Relaxed structures: Fm-3m Pt(110) on P6322 Ni3N(0001)

8 cells of Pt(110) on 5 of Ni3N(0001), with [001] along [1-100]; the film is strained by +2.6% and +0.6% in the plane and −1.6% along its normal. The learned potential PET-MAD placed the film on the substrate, for up to three pairs of terminations. DFT then relaxed up to 6 Å on each side of the interface, with the rest of the substrate held and the rest of the film rigid, and the same atoms of each slab alone.

The interface (N30Ni90Pt72), relaxed in r2SCAN+rVV10:
192
Lattice="0 7.9161 0 -11.4258 -3.958 0 0 0 38.4" pbc="T T F"
N -11.424 -1.321 7.15
N -6.853 -1.321 7.15
N -9.139 2.637 7.15
N -4.568 2.637 7.15
N -2.283 6.595 7.15
Ni -10.697 -2.639 8.041
Ni -8.356 -1.291 8.045
Ni -3.786 -1.291 8.045
Ni -10.651 -0.029 8.041
Ni -6.081 -0.029 8.041
Ni -1.51 -0.029 8.041
Ni -8.411 1.319 8.041
Ni -3.841 1.319 8.041
Ni -10.642 2.667 8.045
Ni -6.071 2.667 8.045
Ni -1.501 2.667 8.045
Ni -8.366 3.929 8.041
Ni -3.796 3.929 8.041
Ni -6.126 5.277 8.041
Ni -1.556 5.277 8.041
N -9.141 -2.637 9.078
N -6.856 1.321 9.078
N -2.286 1.321 9.078
N -4.571 5.279 9.078
N -0.001 5.279 9.078
Ni -9.88 -1.303 10.167
Ni -5.31 -1.303 10.167
Ni -7.643 0.013 10.171
Ni -3.073 0.013 10.171
Ni -9.902 1.293 10.17
Ni -5.331 1.293 10.17
Ni -0.761 1.293 10.17
Ni -7.595 2.655 10.167
Ni -3.025 2.655 10.167
Ni -9.928 3.971 10.171
Ni -5.358 3.971 10.171
Ni -0.787 3.971 10.171
Ni -7.616 5.251 10.17
Ni -3.046 5.251 10.17
Ni -0.74 6.613 10.167
N -6.855 -1.318 11.211
N -9.14 2.64 11.211
N -4.57 2.64 11.211
N 0 2.64 11.211
N -2.285 6.598 11.211
Ni -10.677 -2.661 12.264
Ni -8.392 -1.297 12.264
Ni -3.822 -1.297 12.264
Ni -10.638 0 12.264
Ni -6.068 0 12.264
Ni -1.497 0 12.264
Ni -8.392 1.297 12.264
Ni -3.822 1.297 12.264
Ni -10.677 2.661 12.264
Ni -6.107 2.661 12.264
Ni -1.536 2.661 12.264
Ni -8.353 3.958 12.264
Ni -3.783 3.958 12.264
Ni -6.107 5.255 12.264
Ni -1.536 5.255 12.264
N -9.141 -2.639 13.32
N -6.856 1.319 13.32
N -2.285 1.319 13.32
N -4.57 5.277 13.32
N 0 5.277 13.32
Ni -3.066 -0.012 14.339
Ni -5.326 1.29 14.345
Ni -3.02 5.265 14.334
Ni -9.872 -1.3 14.398
Ni -5.345 -1.307 14.371
Ni -7.657 0.014 14.396
Ni -9.903 1.312 14.402
Ni -0.741 1.318 14.365
Ni -7.627 2.641 14.403
Ni -3.019 2.671 14.353
Ni -9.909 3.959 14.409
Ni -5.383 3.962 14.352
Ni -0.763 3.955 14.377
Ni -7.626 5.256 14.383
Ni -0.711 6.628 14.376
N -6.885 -1.316 15.447
N -4.58 2.647 15.381
N -2.257 6.608 15.396
N -11.397 -1.309 15.455
N -9.149 2.633 15.498
Ni -3.813 1.284 16.358
Ni -3.769 3.986 16.394
Ni -6.153 5.23 16.442
Ni -1.535 5.253 16.426
Ni -3.8 6.577 16.409
Ni -10.672 -2.661 16.487
Ni -10.675 0.031 16.548
Ni -6.072 0.028 16.463
Ni -1.472 0.017 16.457
Ni -8.413 1.29 16.543
Ni -6.082 2.607 16.47
Ni -1.516 2.617 16.472
Ni -8.386 -1.343 16.558
Ni -10.675 2.597 16.573
Ni -8.388 3.971 16.561
N -4.569 5.262 17.505
N -6.809 1.305 17.624
N -2.281 1.291 17.562
N -9.131 -2.649 17.707
N -0.052 5.257 17.703
Ni -3.274 0.025 18.349
Ni -3.249 2.599 18.326
Ni -5.342 -1.309 18.381
Ni -5.351 3.932 18.398
Ni -10.05 -1.312 18.506
Ni -7.604 -0.031 18.521
Ni -7.549 2.683 18.501
Ni -10.104 3.99 18.539
Ni -1.079 3.977 18.486
Ni -1.055 6.57 18.466
Ni -3.174 5.249 18.692
Ni -5.388 1.289 18.824
Ni -7.716 -2.664 18.924
Ni -0.967 1.284 18.85
Ni -10.14 1.28 18.984
Pt -2.888 -0.838 20.512
Pt -8.772 -0.695 20.547
Pt -6.002 -0.659 20.545
Pt -8.765 3.233 20.523
Pt -0.069 3.16 20.523
Pt -2.926 3.383 20.518
Pt -0.073 7.289 20.542
Pt -5.985 3.201 20.555
Pt -4.415 1.262 21.651
Pt -4.462 5.241 21.73
Pt -10.154 1.274 21.803
Pt -1.598 1.277 21.76
Pt -7.309 5.228 21.783
Pt -1.512 5.22 21.825
Pt -10.121 -2.691 21.88
Pt -7.312 1.271 21.859
Pt -8.692 -0.705 23.232
Pt -5.824 -0.715 23.21
Pt -3.007 -0.692 23.183
Pt -8.691 3.249 23.227
Pt -3.011 3.232 23.187
Pt -5.82 3.26 23.212
Pt -0.15 3.25 23.216
Pt -0.15 7.204 23.224
Pt -4.416 1.27 24.524
Pt -1.573 1.269 24.546
Pt -4.41 5.229 24.537
Pt -10.134 -2.688 24.581
Pt -10.135 1.27 24.557
Pt -7.263 1.271 24.575
Pt -7.264 5.23 24.556
Pt -1.575 5.227 24.561
Pt -8.707 -0.71 25.935
Pt -5.851 -0.71 25.935
Pt -2.994 -0.71 25.935
Pt -8.707 3.248 25.935
Pt -5.851 3.248 25.935
Pt -2.994 3.248 25.935
Pt -0.138 3.248 25.935
Pt -0.138 7.206 25.935
Pt -10.133 -2.688 27.275
Pt -10.133 1.27 27.275
Pt -7.276 1.27 27.275
Pt -4.42 1.27 27.275
Pt -1.563 1.27 27.275
Pt -7.276 5.228 27.275
Pt -4.42 5.228 27.275
Pt -1.563 5.228 27.275
Pt -8.703 -0.707 28.627
Pt -5.846 -0.707 28.627
Pt -2.99 -0.707 28.627
Pt -8.703 3.251 28.627
Pt -5.846 3.251 28.627
Pt -2.99 3.251 28.627
Pt -0.133 3.251 28.627
Pt -0.133 7.209 28.627
Pt -10.127 -2.687 30.127
Pt -10.127 1.271 30.127
Pt -7.271 1.271 30.127
Pt -4.415 1.271 30.127
Pt -1.558 1.271 30.127
Pt -7.271 5.229 30.127
Pt -4.415 5.229 30.127
Pt -1.558 5.229 30.127
Pt -8.696 -0.708 31.258
Pt -5.84 -0.708 31.258
Pt -2.983 -0.708 31.258
Pt -8.696 3.251 31.258
Pt -5.84 3.251 31.258
Pt -2.983 3.251 31.258
Pt -0.127 3.251 31.258
Pt -0.127 7.208 31.258

The strained slab of Fm-3m Pt(110) alone (Pt72), relaxed in r2SCAN+rVV10:
72
Lattice="0 7.9161 0 -11.4258 -3.958 0 0 0 24" pbc="T T F"
Pt -8.707 -0.719 6.699
Pt -5.851 -0.719 6.699
Pt -2.995 -0.719 6.699
Pt -8.707 3.239 6.699
Pt -5.851 3.239 6.699
Pt -2.994 3.239 6.699
Pt -0.139 3.239 6.699
Pt -0.138 7.197 6.699
Pt -10.138 -2.698 7.809
Pt -10.138 1.26 7.809
Pt -7.282 1.26 7.81
Pt -4.425 1.26 7.81
Pt -1.569 1.259 7.81
Pt -7.282 5.218 7.809
Pt -4.425 5.218 7.81
Pt -1.569 5.218 7.81
Pt -8.717 -0.72 9.322
Pt -5.86 -0.72 9.322
Pt -3.004 -0.72 9.322
Pt -8.717 3.238 9.322
Pt -5.861 3.238 9.322
Pt -3.004 3.238 9.322
Pt -0.147 3.238 9.322
Pt -0.147 7.196 9.322
Pt -10.147 -2.699 10.626
Pt -10.147 1.259 10.625
Pt -7.291 1.258 10.626
Pt -4.434 1.259 10.626
Pt -1.578 1.259 10.626
Pt -7.291 5.216 10.626
Pt -4.434 5.216 10.626
Pt -1.578 5.216 10.626
Pt -8.719 -0.72 12.007
Pt -5.862 -0.721 12.007
Pt -3.006 -0.721 12.007
Pt -8.719 3.238 12.007
Pt -5.862 3.238 12.007
Pt -3.006 3.238 12.007
Pt -0.149 3.237 12.007
Pt -0.149 7.196 12.007
Pt -10.145 -2.698 13.347
Pt -10.145 1.26 13.347
Pt -7.288 1.26 13.347
Pt -4.431 1.26 13.347
Pt -1.575 1.26 13.347
Pt -7.288 5.218 13.347
Pt -4.431 5.218 13.347
Pt -1.575 5.218 13.347
Pt -8.714 -0.718 14.698
Pt -5.858 -0.718 14.698
Pt -3.002 -0.718 14.698
Pt -8.714 3.24 14.698
Pt -5.858 3.24 14.698
Pt -3.002 3.24 14.698
Pt -0.145 3.24 14.698
Pt -0.145 7.198 14.698
Pt -10.139 -2.698 16.199
Pt -10.139 1.26 16.199
Pt -7.283 1.26 16.199
Pt -4.426 1.26 16.199
Pt -1.57 1.26 16.199
Pt -7.283 5.218 16.199
Pt -4.426 5.218 16.199
Pt -1.57 5.218 16.199
Pt -8.708 -0.718 17.33
Pt -5.851 -0.718 17.33
Pt -2.995 -0.718 17.33
Pt -8.708 3.24 17.33
Pt -5.851 3.24 17.33
Pt -2.995 3.24 17.33
Pt -0.138 3.24 17.33
Pt -0.138 7.198 17.33

The interface (N30Ni90Pt72), relaxed in r2SCAN+rVV10:
192
Lattice="0 7.9161 0 -11.4258 -3.958 0 0 0 38.4" pbc="T T F"
Ni -10.737 -2.657 7.466
Ni -8.357 -1.248 7.466
Ni -3.786 -1.248 7.466
Ni -10.612 -0.057 7.47
Ni -6.042 -0.057 7.47
Ni -1.472 -0.057 7.47
Ni -8.452 1.301 7.466
Ni -3.881 1.301 7.466
Ni -10.642 2.71 7.466
Ni -6.071 2.71 7.466
Ni -1.501 2.71 7.466
Ni -8.327 3.901 7.47
Ni -3.757 3.901 7.47
Ni -6.167 5.259 7.466
Ni -1.596 5.259 7.466
N -9.141 -2.639 8.296
N -6.856 1.319 8.296
N -2.286 1.319 8.296
N -4.571 5.277 8.296
N 0 5.277 8.296
Ni -9.89 -1.312 9.481
Ni -5.32 -1.312 9.481
Ni -7.633 0.007 9.484
Ni -3.063 0.007 9.484
Ni -9.901 1.304 9.483
Ni -5.331 1.304 9.483
Ni -0.76 1.304 9.483
Ni -7.605 2.646 9.481
Ni -3.035 2.646 9.481
Ni -9.919 3.965 9.484
Ni -5.348 3.965 9.484
Ni -0.778 3.965 9.484
Ni -7.616 5.262 9.483
Ni -3.046 5.262 9.483
Ni -0.75 6.604 9.481
N -6.856 -1.319 10.52
N -9.141 2.639 10.52
N -4.571 2.639 10.52
N 0 2.639 10.52
N -2.285 6.597 10.52
Ni -10.676 -2.662 11.574
Ni -8.393 -1.297 11.572
Ni -3.823 -1.297 11.572
Ni -10.639 0.001 11.572
Ni -6.068 0.001 11.572
Ni -1.498 0.001 11.572
Ni -8.391 1.296 11.574
Ni -3.821 1.296 11.574
Ni -10.678 2.661 11.572
Ni -6.108 2.661 11.572
Ni -1.538 2.661 11.572
Ni -8.354 3.959 11.572
Ni -3.783 3.959 11.572
Ni -6.106 5.254 11.574
Ni -1.536 5.254 11.574
N -9.141 -2.639 12.621
N -6.856 1.319 12.621
N -2.285 1.319 12.621
N -4.57 5.277 12.621
N 0 5.277 12.621
Ni -9.886 -1.303 13.685
Ni -5.349 -1.301 13.67
Ni -7.655 0.015 13.695
Ni -3.068 0.004 13.661
Ni -9.891 1.3 13.697
Ni -5.326 1.287 13.663
Ni -0.739 1.302 13.673
Ni -7.62 2.648 13.691
Ni -3.044 2.66 13.655
Ni -9.91 3.957 13.697
Ni -5.376 3.963 13.668
Ni -0.771 3.958 13.674
Ni -7.619 5.262 13.687
Ni -3.023 5.257 13.653
Ni -0.733 6.625 13.668
N -11.413 -1.317 14.736
N -6.88 -1.301 14.739
N -4.589 2.639 14.697
N -2.268 6.604 14.7
N -9.142 2.63 14.767
Ni -3.823 -1.297 15.712
Ni -3.85 1.303 15.747
Ni -1.546 2.65 15.742
Ni -3.773 3.96 15.723
Ni -10.661 -2.647 15.807
Ni -8.397 -1.321 15.831
Ni -10.631 0.004 15.812
Ni -6.081 0.015 15.803
Ni -1.487 0.006 15.77
Ni -10.688 2.639 15.812
Ni -6.108 2.627 15.783
Ni -8.355 3.944 15.836
Ni -6.138 5.252 15.764
Ni -1.523 5.273 15.762
Ni -8.376 1.309 15.853
N -4.566 5.283 16.735
N -2.305 1.33 16.783
N -9.133 -2.675 16.886
N -6.82 1.307 16.904
N -0.009 5.27 16.86
Ni -5.283 -1.3 17.817
Ni -3.18 0.029 17.756
Ni -3.09 2.623 17.825
Ni -0.926 3.932 17.782
Ni -5.345 3.999 17.782
Ni -7.636 -0.029 17.935
Ni -10.075 3.937 17.88
Ni -3.084 5.24 17.885
Ni -9.878 -1.346 17.961
Ni -0.856 1.238 17.991
Ni -7.55 2.679 17.953
Ni -0.826 6.553 17.96
Ni -10.013 1.17 18.119
Ni -5.337 1.413 18.066
Ni -7.659 5.23 18.068
N -9.166 2.617 18.662
N -0.072 2.651 18.69
N -2.436 6.648 18.728
N -6.761 -1.331 18.782
N -4.558 2.847 18.948
Pt -6.071 3.542 20.147
Pt -3.126 3.774 20.108
Pt -9.013 -0.205 20.163
Pt -5.957 -0.244 20.152
Pt -8.896 3.741 20.188
Pt -0.305 7.77 20.166
Pt -3.085 -0.31 20.27
Pt -0.336 3.726 20.255
Pt -7.47 -2.269 21.495
Pt -10.28 -2.249 21.544
Pt -7.484 1.661 21.509
Pt -10.361 1.773 21.533
Pt -1.775 1.755 21.532
Pt -4.642 5.639 21.507
Pt -4.586 1.611 21.56
Pt -1.734 5.611 21.572
Pt -6.04 -0.287 22.902
Pt -3.162 -0.281 22.926
Pt -8.894 -0.25 22.883
Pt -8.875 3.693 22.914
Pt -6.043 3.674 22.876
Pt -3.195 3.69 22.893
Pt -0.305 3.697 22.932
Pt -0.319 7.682 22.893
Pt -10.296 -2.211 24.278
Pt -7.452 -2.22 24.253
Pt -10.309 1.741 24.273
Pt -7.448 1.726 24.261
Pt -4.6 1.742 24.272
Pt -1.737 1.73 24.273
Pt -4.598 5.674 24.261
Pt -1.736 5.705 24.284
Pt -8.873 -0.237 25.639
Pt -6.016 -0.236 25.639
Pt -3.16 -0.236 25.639
Pt -8.873 3.721 25.639
Pt -6.016 3.722 25.639
Pt -3.16 3.722 25.639
Pt -0.303 3.722 25.639
Pt -0.303 7.679 25.639
Pt -10.298 -2.214 26.98
Pt -7.442 -2.214 26.98
Pt -10.298 1.744 26.98
Pt -7.442 1.744 26.98
Pt -4.585 1.744 26.98
Pt -1.729 1.744 26.98
Pt -4.585 5.702 26.98
Pt -1.729 5.702 26.98
Pt -8.868 -0.234 28.331
Pt -6.012 -0.234 28.331
Pt -3.155 -0.234 28.331
Pt -8.868 3.724 28.331
Pt -6.012 3.724 28.331
Pt -3.155 3.724 28.331
Pt -0.299 3.724 28.331
Pt -0.299 7.682 28.331
Pt -10.293 -2.214 29.832
Pt -7.436 -2.214 29.832
Pt -10.293 1.744 29.832
Pt -7.436 1.744 29.832
Pt -4.58 1.744 29.832
Pt -1.724 1.744 29.832
Pt -4.58 5.702 29.832
Pt -1.724 5.702 29.832
Pt -8.862 -0.234 30.962
Pt -6.005 -0.234 30.962
Pt -3.149 -0.234 30.962
Pt -8.862 3.724 30.962
Pt -6.005 3.724 30.962
Pt -3.149 3.724 30.962
Pt -0.292 3.724 30.962
Pt -0.292 7.682 30.962
